Relaxed surfaces of ZrSnSe4 (P2/m)

Miller indices refer to the conventional cell with roughly a = 6.6 Å, b = 3.8 Å, c = 6.2 Å, beta = 90.0°. A slab's termination, or an adsorbate's site, needn't be the most stable one. Unless it was free, the lattice is the bulk crystal's, which may come from another functional.

A (001) slab (12 Se, 3 Sn and 3 Zr atoms), relaxed in r2SCAN+rVV10:
18
Lattice="3.798 0 0 0 6.6919 0 0 0 30.4954" pbc="T T F"
Se 0 2.041 7.485
Se 1.899 5.44 7.476
Sn 1.899 3.168 9.019
Zr 0 6.487 9.085
Se 1.899 0.88 10.635
Se 0 4.228 10.614
Se 0 1.849 13.685
Se 1.899 5.227 13.666
Sn 1.899 2.942 15.248
Zr 0 6.288 15.248
Se 1.899 0.657 16.829
Se 0 4.034 16.81
Se 0 1.655 19.881
Se 1.899 5.003 19.86
Zr 0 6.088 21.411
Sn 1.899 2.715 21.476
Se 1.899 0.443 23.019
Se 0 3.842 23.01
